Relaxed point defects in In2SnO5 (Cmc21)

Each is one defect in a periodic cell, named by the atoms that it adds and removes. Nearby atoms may have rearranged, and its site needn't be the most stable one. Unless it was free, the lattice is the bulk crystal's, which may come from another functional.

In in place of one O atom (In21O49Sn10, charge +2, atomic moments summing to 0.7 μB), loosely relaxed in r2SCAN:
80
Lattice="0 0 -10.6093 0 10.6736 0 9.9744 5.3368 0" pbc="T T T"
Sn 1.989 3.854 -9.97
Sn 5.99 3.893 -9.985
Sn 4.025 9.14 -10.024
Sn 7.949 9.226 -10.001
O 9.948 8.531 -9.857
O 5.983 8.638 -9.886
O 7.967 13.976 -9.865
Sn 9.948 14.529 -9.927
O 3.987 3.298 -9.849
O 2.019 8.653 -9.801
O 2.017 5.779 -9.424
O 6.09 5.82 -9.437
O 8.012 11.136 -9.419
O 3.757 11.097 -9.338
O 1.987 2.832 -8.074
O 3.992 8.239 -8.086
O 7.919 8.285 -8.078
In 1.898 10.747 -8.105
O 6.023 13.611 -8.07
In 2 7.264 -7.991
In 5.962 7.3 -7.996
In 7.976 12.637 -7.986
In 4.115 12.762 -7.988
O 9.961 13.506 -8.039
In 9.852 7.501 -7.943
O 0.121 0.557 -6.584
O 3.53 11.19 -6.622
O 1.899 5.896 -6.477
O 5.922 5.889 -6.498
O 7.763 11.251 -6.482
O 1.98 8.549 -6.088
O 3.996 3.118 -6.04
In 2.003 3.896 -6.01
In 5.988 3.894 -5.995
O 5.973 8.486 -6.026
O 9.946 8.528 -6.027
In 4.01 9.182 -6.012
In 7.93 9.261 -6.005
O 7.961 13.835 -6.001
In 9.925 14.507 -5.965
Sn 5.961 6.785 -4.663
Sn 9.953 6.829 -4.669
Sn 3.934 12.139 -4.663
O 1.962 2.054 -4.569
Sn 1.969 6.807 -4.648
O 3.957 7.384 -4.567
O 7.964 7.36 -4.591
Sn 7.941 12.147 -4.644
O 5.936 12.688 -4.554
O 9.957 12.725 -4.542
O 4.067 10.223 -4.155
O 2.086 4.887 -4.102
O 5.99 4.87 -4.088
O 8.054 10.228 -4.102
O 9.96 15.581 -4.102
O 3.946 2.421 -2.764
O 1.97 7.825 -2.766
O 5.97 7.783 -2.786
O 9.958 7.834 -2.81
O 7.963 13.142 -2.757
In 5.948 3.334 -2.688
In 1.998 3.384 -2.702
In 3.981 8.703 -2.709
In 7.935 8.717 -2.713
In 9.948 14.076 -2.651
O 1.838 4.751 -1.182
O 5.859 4.759 -1.206
O 4.057 10.118 -1.186
O 8.008 10.121 -1.207
O 9.955 15.546 -1.088
In 9.956 6.889 -0.874
In 1.972 6.76 -0.756
In 5.978 6.763 -0.771
O 1.983 2.149 -0.691
O 3.967 7.487 -0.748
O 7.964 7.509 -0.733
O 0.008 7.576 -0.705
In 3.977 12.127 -0.741
In 7.98 12.131 -0.735
O 5.967 12.825 -0.689

In in place of one O atom (In21O49Sn10, charge +4, atomic moments summing to 0.7 μB), loosely relaxed in r2SCAN:
80
Lattice="0 0 -10.6093 0 10.6736 0 9.9744 5.3368 0" pbc="T T T"
O 3.972 3.339 -9.864
Sn 2.014 3.882 -9.949
Sn 6.004 3.876 -9.915
O 6.004 8.676 -9.863
Sn 3.972 9.212 -9.914
Sn 7.963 9.219 -9.948
O 1.912 8.589 -9.823
O 8.064 13.927 -9.825
Sn 0.001 9.339 -9.7
O 1.956 5.802 -9.41
O 5.935 5.8 -9.354
O 9.969 5.951 -9.399
O 4.03 11.135 -9.353
O 8.016 11.139 -9.41
O 1.871 2.935 -8.106
O 8.101 8.271 -8.102
O 5.994 13.562 -8.05
In 6.003 7.318 -7.956
O 0.001 8.221 -7.957
O 3.981 8.226 -8.049
In 3.97 12.654 -7.956
In 2.013 7.276 -7.927
In 9.973 7.284 -7.854
In 7.962 12.613 -7.928
O 6.202 5.882 -6.48
O 3.778 11.218 -6.481
O 0.014 0.523 -6.412
O 2.125 5.855 -6.408
O 7.852 11.192 -6.409
O 3.938 3.152 -6.032
In 1.964 3.865 -5.977
In 5.953 3.888 -6.021
O 1.971 8.471 -5.954
O 6.034 8.488 -6.03
In 4.02 9.224 -6.02
In 8.009 9.202 -5.976
O 8.002 13.809 -5.956
O -0.001 3.13 -5.934
In -0.001 9.208 -5.942
Sn 5.986 6.754 -4.66
Sn 3.988 12.091 -4.661
Sn 0.001 1.434 -4.599
Sn 2.072 6.841 -4.641
O 4.038 7.385 -4.578
Sn 7.903 12.179 -4.642
O 5.937 12.723 -4.58
O 2.004 2.03 -4.478
O 7.97 7.368 -4.48
O 0.001 7.168 -4.341
O 5.774 4.854 -4.09
O 4.196 10.19 -4.089
O 9.965 15.532 -4.008
O 1.667 4.908 -3.926
O 8.308 10.246 -3.926
O 2.073 7.781 -2.761
O 7.902 13.118 -2.763
O 0.001 2.44 -2.719
O 4.026 2.373 -2.696
In 5.968 3.38 -2.654
O 5.95 7.712 -2.696
In 0.001 8.67 -2.65
In 4.008 8.716 -2.653
In 2.111 3.197 -2.634
In 0.001 5.397 -2.629
In 7.867 8.535 -2.635
O 1.699 4.765 -1.25
O 0 7.032 -1.224
O 8.279 10.103 -1.25
O 6.145 4.77 -1.136
O 3.837 10.106 -1.136
O 0.008 9.925 -1.027
In 9.973 6.634 -0.83
In 2.043 6.847 -0.657
In 7.93 12.182 -0.658
O 1.923 2.183 -0.627
In 5.972 6.763 -0.65
O 4 7.517 -0.635
O 8.05 7.519 -0.63
In 4.004 12.098 -0.649
O 5.975 12.855 -0.634

In in place of one Sn atom (In21O50Sn9, charge -1), relaxed in r2SCAN:
80
Lattice="0 0 -10.6093 0 10.6736 0 9.9744 5.3368 0" pbc="T T T"
Sn 5.998 3.883 -9.951
Sn 0.001 9.226 -9.951
Sn 3.981 9.22 -9.95
Sn 2.001 3.87 -9.95
Sn 7.978 9.203 -9.949
O 0.002 3.321 -9.842
O 4.008 3.322 -9.849
O 1.99 8.652 -9.845
O 5.971 8.656 -9.847
O 7.988 13.987 -9.845
O 1.988 5.803 -9.395
O 5.965 5.81 -9.389
O 9.968 5.82 -9.418
O 4.01 11.147 -9.389
O 7.984 11.136 -9.395
O 2.018 2.892 -8.077
O 0.001 8.217 -8.069
O 3.975 8.241 -8.065
O 7.961 8.224 -8.076
O 6.002 13.577 -8.067
In 0.004 1.986 -7.967
In 1.991 7.315 -7.974
In 5.974 7.334 -7.974
In 7.985 12.649 -7.975
In 4.003 12.672 -7.975
O 0.029 0.519 -6.551
O 2.043 5.881 -6.487
O 5.974 5.905 -6.48
O 4.011 11.244 -6.48
O 7.943 11.216 -6.488
O 0.002 3.206 -6.095
O 4.014 3.178 -6.032
In 1.993 3.864 -6.002
In 6 3.895 -6.013
O 1.997 8.482 -6.007
O 5.964 8.514 -6.032
In 0 9.229 -6.013
In 3.978 9.234 -6.012
In 7.985 9.199 -6.001
O 7.98 13.816 -6.012
Sn 2.001 6.782 -4.654
Sn 7.977 12.118 -4.655
In 0.004 1.43 -4.636
Sn 5.983 6.811 -4.643
O 0.002 7.294 -4.55
Sn 3.996 12.149 -4.644
O 2.053 2.08 -4.528
O 3.992 7.372 -4.537
O 7.927 7.417 -4.533
O 5.986 12.708 -4.539
O 2.02 4.871 -4.079
O 5.984 4.875 -4.086
O 3.987 10.214 -4.084
O 7.954 10.207 -4.079
O 9.948 15.443 -4.099
O 2 7.754 -2.751
O 4.019 2.442 -2.726
O 0.003 2.481 -2.67
In 1.992 3.336 -2.673
In 6.001 3.354 -2.671
O 5.962 7.778 -2.726
In 0.001 8.661 -2.674
In 3.98 8.691 -2.67
In 7.988 8.672 -2.674
O 7.977 13.087 -2.75
O 2.028 4.768 -1.175
O 6.012 4.78 -1.175
O 0.012 10.102 -1.181
O 3.972 10.118 -1.175
O 7.954 10.102 -1.174
In 0.003 1.454 -0.726
O 2.014 2.167 -0.678
In 1.994 6.779 -0.709
In 5.974 6.794 -0.705
O 0.001 7.499 -0.697
O 3.978 7.513 -0.688
O 7.966 7.501 -0.678
In 4.005 12.132 -0.704
In 7.983 12.112 -0.709
O 6 12.85 -0.687
